Relaxed structures: amorphous SiO2/HfO2 with an oxide layer of 75% Ge and 25% Ga

Each slab has the added oxide between SiO2 below and HfO2 above. Learned potentials melted, quenched and relaxed it. DFT then relaxed only its middle, for up to 12 steps.

A slab (Ga2Ge6Hf24O111Si24), relaxed in r2SCAN:
167
Lattice="10.5 0 0 0 10.5 0 0 0 29" pbc="T T F"
O 8.124 0.929 5.257
O 7.974 6.078 5.401
O 0.269 1.223 5.529
O 9.106 3.44 5.458
O 7.489 8.835 5.474
O 5.513 0.102 5.57
Si 9.298 1.867 5.895
Si 7.098 10.354 5.919
O 2.879 0.58 6.069
O 4.642 2.486 6.162
Si 8.251 4.642 6.18
O 5.643 7.14 6.194
Si 7.268 7.373 6.155
O 1.047 9.253 6.334
Si 1.318 0.357 6.45
O 6.774 4.021 6.38
O 4.247 4.987 6.417
Si 4.408 0.924 6.454
O 2.831 7.26 6.513
Si 5.257 3.793 6.848
Si 4.265 6.544 6.837
Si 1.547 7.996 7.24
O 7.22 0.104 7.531
O 9.171 1.807 7.515
O 0.276 7.023 7.523
O 9.016 5.047 7.569
O 8.074 7.434 7.588
O 4.71 0.629 8.044
O 1.049 0.831 7.987
Si 9.333 6.546 8.143
O 5.75 8.758 8.347
O 5.366 3.629 8.461
O 4.401 6.579 8.459
O 2.059 8.61 8.648
Si 6.03 10.327 8.585
Si 10.263 1.562 8.668
O 2.837 3.448 9.021
Si 5.131 7.671 9.397
O 0.299 2.841 9.471
O 9.55 0.508 9.715
Si 4.331 3.745 9.656
O 9.508 6.59 9.752
O 6.298 0.233 10.099
Si 2.412 8.605 10.181
Si 1.679 3.152 10.251
O 6.343 7.271 10.43
O 3.959 8.205 10.386
O 4.297 5.108 10.563
O 4.934 2.656 10.672
O 2.198 10.076 10.722
O 1.336 7.587 10.769
Si 10.265 7.315 11.001
O 1.359 4.41 11.207
O 9.504 8.736 11.201
Si 9.402 10.368 11.199
O 2.111 1.987 11.329
Si 6.423 0.134 11.714
Si 1.709 0.514 11.92
O 8.024 0.248 11.967
Si 6.269 7.664 12.012
O 0.089 0.497 12.09
O 5.802 9.211 12.146
Si 5.531 2.854 12.157
Si 4.126 5.365 12.159
O 6.996 3.562 12.297
O 10.431 6.318 12.287
Si 1.276 5.393 12.508
O 2.746 6.103 12.471
O 5.651 1.279 12.571
O 5.2 6.52 12.638
O 4.476 3.919 12.863
O 7.348 7.454 13.167
O 2.178 10.3 13.292
O 9.536 3.708 13.869
Ge 7.816 3.751 13.866
O 1.348 4.806 14.002
O 1.204 1.817 14.461
Hf 6.095 6.665 14.646
O 7.213 2.365 14.739
O 7.285 5.121 14.758
Hf 1.204 0.049 15.009
O 4.705 8.162 15.045
O 9.512 10.114 15.052
Hf 0.536 3.478 15.166
O 4.543 5.453 15.214
O 6.379 10.438 15.357
O 3.364 0.083 15.809
Hf 8.021 0.972 15.751
Ge 4.891 9.682 15.761
Ga 8.763 8.64 15.934
O 9.665 2.181 16.119
O 3.004 3.002 16.086
O 7.215 7.649 16.112
Ge 3.939 4.436 16.404
O 10.309 7.91 16.508
O 1.295 0.59 17.103
Ga 3.134 1.466 17.087
O 0.737 3.921 17.321
O 8.139 9.763 17.456
O 5.338 4.102 17.571
O 5.16 9.459 17.58
O 4.969 1.561 17.747
O 7.729 1.852 17.718
O 3.006 5.285 17.653
O 8.383 4.39 17.839
Hf 9.651 2.884 17.982
O 4.673 7.082 18.114
Hf 6.6 7.917 18.082
O 1.644 8.446 18.123
Ge 10.321 7.786 18.252
Ge 6.233 2.633 18.38
O 8.554 7.353 18.457
Ge 3.123 7.669 18.706
O 2.969 0.963 19.011
Hf 1.233 10.462 19.018
O 10.015 1.137 19.145
Hf 1.575 4.783 19.117
O 0.122 6.276 19.097
Hf 4.844 0.073 19.267
Hf 8.214 0.122 19.259
Hf 4.749 5.227 19.272
O 6.585 6.268 19.345
Hf 8.525 5.529 19.352
O 10.115 9.101 19.541
O 6.516 1.189 19.684
O 6.44 3.769 19.73
O 6.653 9.151 19.71
O 3.219 3.768 19.772
O 10.185 3.864 19.764
O 2.921 6.355 19.829
O 3.401 9.062 19.755
O 1.391 4.976 21.385
O 4.888 4.985 21.383
O 8.387 4.986 21.385
O 1.387 10.226 21.381
O 4.887 10.233 21.378
O 8.387 10.233 21.38
O 1.389 2.45 21.576
O 4.888 2.458 21.579
O 8.391 2.46 21.573
O 1.388 7.7 21.567
O 4.889 7.707 21.58
O 8.387 7.707 21.579
Hf 3.138 3.572 21.868
Hf 6.639 3.576 21.864
Hf 10.142 3.574 21.867
Hf 3.137 8.82 21.86
Hf 6.637 8.824 21.866
Hf 10.139 8.823 21.861
Hf 1.387 0.983 22.966
Hf 4.887 0.986 22.964
Hf 8.388 0.989 22.962
Hf 1.388 6.238 22.965
Hf 4.887 6.236 22.969
Hf 8.387 6.239 22.97
O 3.141 4.943 23.339
O 6.636 4.945 23.338
O 10.138 4.945 23.338
O 3.136 10.191 23.332
O 6.635 10.195 23.335
O 10.137 10.193 23.333
O 3.136 2.132 23.396
O 6.64 2.136 23.388
O 10.138 2.135 23.393
O 3.133 7.385 23.391
O 6.638 7.387 23.397
O 10.142 7.387 23.389

A slab (Ga2Ge6Hf24O111Si24), relaxed in r2SCAN:
167
Lattice="10.5 0 0 0 10.5 0 0 0 29" pbc="T T F"
O 4.651 5.591 5.237
O 7.371 4.934 5.264
O 1.428 1.684 5.512
O 9.384 2.866 5.506
O 2.756 3.813 5.473
O 6.246 7.569 5.451
O 9.777 0.232 5.776
Si 6.162 5.963 5.754
O 4.251 1.66 5.938
Si 10.389 1.69 6.08
O 6.855 2.518 6.116
Si 8.045 3.649 6.093
Si 3.29 5.213 6.055
O 2.093 6.323 6.067
O 6.211 10.37 6.077
Si 2.782 2.344 6.16
O 8.3 8.687 6.224
O 0.492 8.458 6.415
Si 6.706 8.83 6.397
Si 5.757 1.38 6.552
Si 9.676 9.382 6.66
Si 1.117 7.121 7.106
O 6.214 5.723 7.359
O 8.59 4.231 7.533
O 3.717 4.89 7.585
O 10.267 6.33 7.592
O 10.495 1.789 7.712
O 2.528 2.356 7.779
O 6.161 8.542 7.894
O 5.701 1.542 8.164
O 9.468 9.701 8.23
O 0.676 4.146 8.396
Si 9.78 4.975 8.358
Si 5.046 5.304 8.391
O 2.06 7.514 8.377
Si 1.121 2.605 8.553
O 4.016 9.44 8.789
O 1.454 10.175 9.04
Si 5.13 8.285 9.136
O 5.765 4.088 9.187
O 4.741 6.695 9.189
Si 5.433 2.52 9.43
Si 10.466 9.659 9.487
Si 2.839 9.822 9.826
O 9.296 5.127 9.9
Si 1.612 7.466 9.938
O 3.955 2.689 10.018
O 0.111 8.112 9.986
O 1.358 2.28 10.112
O 6.377 1.781 10.525
O 9.972 0.06 10.724
O 1.726 6.072 10.675
O 2.598 8.49 10.707
O 5.437 8.566 10.725
O 3.171 0.467 10.89
Si 2.772 2.035 10.883
Si 9.208 5.065 11.516
Si 6.579 1.227 11.992
O 8.614 3.635 12.028
O 8.201 6.242 11.95
O 8.437 8.883 11.961
Si 9.351 10.197 12.168
O 8.29 1.053 12.312
Si 5.406 8.836 12.332
O 2.744 2.557 12.364
O 0.045 5.123 12.39
Ge 1.451 6.154 12.434
O 5.975 10.358 12.394
Si 7.964 7.574 12.808
O 6.386 7.75 13.006
O 6.539 2.443 13.058
Si 8.163 2.595 13.131
O 2.89 5.403 13.052
O 1.089 7.706 13.057
O 4.212 8.918 13.437
O 10.251 10.089 13.446
Ge 2.858 3.749 13.63
O 8.721 7.588 14.247
O 1.278 3.564 14.346
Ga 0.063 8.473 14.345
O 4.371 3.465 14.399
O 8.753 2.372 14.578
O 4.869 0.76 14.912
Ge 4.506 9.548 15.082
O 0.093 6.176 15.303
O 7.909 4.844 15.512
Ge 0.967 4.734 15.625
Ge 4.638 2.308 15.692
Ga 8.822 6.434 15.787
O 3.034 9.308 15.977
Ge 8.498 3.289 16.052
O 5.798 8.843 16.07
O 10.417 8.818 16.088
O 2.578 4.995 16.202
O 6.106 2.864 16.538
O 10.248 3.697 16.469
O 3.3 2.437 16.787
O 8.589 7.257 17.423
O 8.529 2.346 17.575
O 0.996 0.022 17.948
O 4.728 0.116 17.934
Hf 2.909 4.075 17.949
O 4.775 5.242 17.944
Hf 9.972 8.934 17.943
Hf 2.816 9.497 17.897
Hf 6.171 9.136 17.998
O 8.099 9.979 18.02
O 0.953 5.207 18.116
Hf 6.244 3.818 18.332
O 8.126 4.735 18.266
O 1.495 8.06 18.463
Hf 10.014 3.741 18.553
O 4.232 8.176 18.628
O 1.457 2.844 18.798
O 4.356 3.043 19.098
O 6.558 7.569 19.247
Hf 8.182 0.971 19.438
Hf 8.181 6.402 19.407
Hf 4.762 6.458 19.524
Hf 0.985 1.098 19.608
Hf 4.795 1.203 19.613
O 6.632 2.271 19.557
Hf 1.022 6.491 19.583
O 9.782 7.619 19.611
O 9.735 2.258 19.85
O 2.893 0.177 19.913
O 2.907 5.507 19.918
O 6.382 10.316 19.997
O 9.882 10.281 20.008
O 9.899 5.12 20.096
O 6.358 5.162 20.059
O 1.142 1.071 21.693
O 4.637 1.07 21.687
O 8.146 1.073 21.685
O 1.143 6.32 21.689
O 4.64 6.321 21.689
O 8.143 6.324 21.687
O 1.141 3.798 21.883
O 4.638 3.799 21.878
O 8.139 3.801 21.88
O 1.143 9.047 21.881
O 4.639 9.049 21.885
O 8.142 9.053 21.881
Hf 2.889 4.919 22.174
Hf 6.389 4.918 22.172
Hf 9.889 4.918 22.173
Hf 2.89 10.167 22.178
Hf 6.39 10.166 22.172
Hf 9.893 10.169 22.174
Hf 1.14 2.334 23.275
Hf 4.638 2.333 23.268
Hf 8.14 2.332 23.267
Hf 1.14 7.583 23.272
Hf 4.64 7.582 23.273
Hf 8.141 7.585 23.269
O 2.891 1.044 23.647
O 6.391 1.043 23.638
O 9.89 1.043 23.644
O 2.89 6.293 23.644
O 6.392 6.293 23.641
O 9.891 6.295 23.641
O 2.89 3.485 23.7
O 6.387 3.482 23.694
O 9.888 3.484 23.698
O 2.889 8.734 23.705
O 6.391 8.734 23.698
O 9.891 8.736 23.699

A slab (Ga2Ge6Hf24O111Si24), relaxed in r2SCAN:
167
Lattice="10.5 0 0 0 10.5 0 0 0 29" pbc="T T F"
O 0.847 8.879 5.118
O 0.932 1.259 5.334
O 0.265 6.257 5.445
O 2.784 7.264 5.461
Si 1.23 7.497 5.889
O 1.045 3.868 6.039
Si 0.783 10.255 5.97
O 8.918 4.305 6.107
O 5.348 8.243 6.071
O 4.71 5.647 6.198
Si 4.135 7.156 6.318
Si 10.377 4.962 6.352
Si 1.398 2.364 6.463
O 9.794 10.191 6.566
O 8.168 1.87 6.689
O 2.973 2.084 6.765
O 4.761 0.127 6.855
O 6.418 3.913 6.886
O 2.071 10.156 6.988
Si 7.937 3.423 7.062
Si 5.804 9.42 7.139
O 7.31 9.97 7.071
Si 8.584 0.428 7.313
Si 3.33 0.616 7.394
Si 5.347 4.935 7.514
O 1.03 7.616 7.518
O 0.608 2.029 7.844
O 10.328 5.417 7.914
O 3.703 7.353 7.876
O 4.253 4.157 8.423
O 5.888 6.121 8.536
O 8.192 3.64 8.636
O 5.713 8.797 8.643
Si 0.256 6.779 8.683
O 9.165 0.664 8.835
Si 4.938 7.411 8.933
O 3.46 0.611 9.002
Si 0.002 1.492 9.229
O 9.461 7.366 9.562
O 1.345 6.414 9.86
O 10.187 2.827 10.047
Si 4.06 3.692 10.001
O 1.095 0.69 10.116
O 2.646 2.871 10.109
Si 8.77 3.584 10.095
Si 2.619 1.232 10.225
O 5.13 2.543 10.52
O 4.557 7.461 10.453
O 7.763 2.707 10.997
O 9.066 4.926 10.961
O 4.13 4.955 11.024
O 8.082 8.927 11.132
Si 9.165 7.721 11.18
O 3.474 0.722 11.497
Si 1.293 6.642 11.474
O 6.098 0.171 11.606
Si 4.98 1.353 11.637
Si 4.196 6.471 11.664
O 0.212 7.841 11.723
O 2.72 6.975 12.113
O 8.611 0.609 12.232
Si 7.46 9.988 12.183
O 0.911 5.284 12.304
Si 8.358 2.166 12.399
Ge 9.893 4.519 12.496
O 8.492 6.941 12.505
O 9.85 2.78 12.686
O 5.237 6.817 12.813
O 4.931 1.967 13.138
O 7.355 2.695 13.526
O 7.318 9.5 13.763
O 9.033 4.94 13.962
O 0.252 10.205 13.957
O 2.276 1.881 14.053
Si 8.73 6.547 14.08
O 5.2 4.605 14.403
Ga 3.862 1.119 14.501
Ge 5.899 3.046 14.504
Ga 5.69 6.315 14.457
O 10.078 7.227 14.639
O 3.872 9.777 14.577
Ge 0.842 1.21 14.684
O 8.639 0.965 14.908
O 7.43 6.722 15.107
Si 7.855 10.078 15.203
O 10.492 2.67 15.346
Hf 0.305 8.872 15.417
O 4.956 2.068 15.608
Ge 8.767 2.508 15.673
O 7.263 3.454 15.829
Ge 3.752 8.597 15.805
O 5.047 7.39 15.922
O 2.162 7.718 15.896
O 8.901 9.149 16.042
O 1.399 0.156 16.076
O 6.681 10.464 16.237
O 8.648 2.312 17.439
O 3.549 9.347 17.42
Hf 6.851 6.892 17.509
O 2.958 5.23 17.616
O 5.689 5.25 17.615
O 8.19 5.32 17.628
O 3.069 1.907 17.711
O 0.457 5.297 17.706
O 0.606 8.765 17.689
Hf 1.73 6.886 17.82
O 0.63 1.881 17.925
Ge 6.802 0.054 18.023
Hf 1.862 0.231 18.044
Hf 7.03 3.63 17.98
O 6.221 8.821 18.028
O 6.108 1.735 18.052
Hf 1.822 3.577 18.123
O 8.435 0.014 18.811
O 8.44 7.372 18.846
Hf 9.541 5.387 19.145
Hf 4.408 1.839 19.234
Hf 9.615 1.902 19.179
Hf 4.349 5.345 19.162
O 3.186 7.214 19.164
Hf 4.507 8.84 19.209
Hf 9.721 8.836 19.194
O 3.254 0.067 19.543
O 8.409 3.612 19.517
O 3.174 3.601 19.576
O 5.669 3.656 19.63
O 5.704 6.97 19.56
O 0.426 7.072 19.634
O 0.409 0.075 19.657
O 5.758 0.053 19.686
O 0.433 3.659 19.671
O 9.793 1.848 21.312
O 4.546 1.85 21.316
O 4.541 5.342 21.318
O 9.79 5.342 21.319
O 4.544 8.841 21.319
O 9.792 8.839 21.317
O 1.818 1.845 21.512
O 7.07 1.843 21.508
O 1.816 5.344 21.521
O 7.067 5.343 21.515
O 1.818 8.841 21.515
O 7.068 8.842 21.512
Hf 0.706 0.093 21.799
Hf 5.956 0.094 21.801
Hf 0.703 3.593 21.805
Hf 5.952 3.593 21.8
Hf 0.703 7.093 21.808
Hf 5.953 7.091 21.802
Hf 3.29 1.844 22.899
Hf 8.54 1.844 22.896
Hf 3.289 5.342 22.904
Hf 8.538 5.342 22.902
Hf 3.289 8.841 22.903
Hf 8.538 8.841 22.9
O 2.143 0.094 23.326
O 4.584 0.095 23.271
O 7.393 0.095 23.325
O 9.832 0.096 23.266
O 2.141 3.591 23.331
O 4.581 3.593 23.274
O 7.391 3.592 23.325
O 9.832 3.592 23.276
O 2.14 7.095 23.335
O 4.581 7.092 23.273
O 7.39 7.093 23.328
O 9.83 7.093 23.278
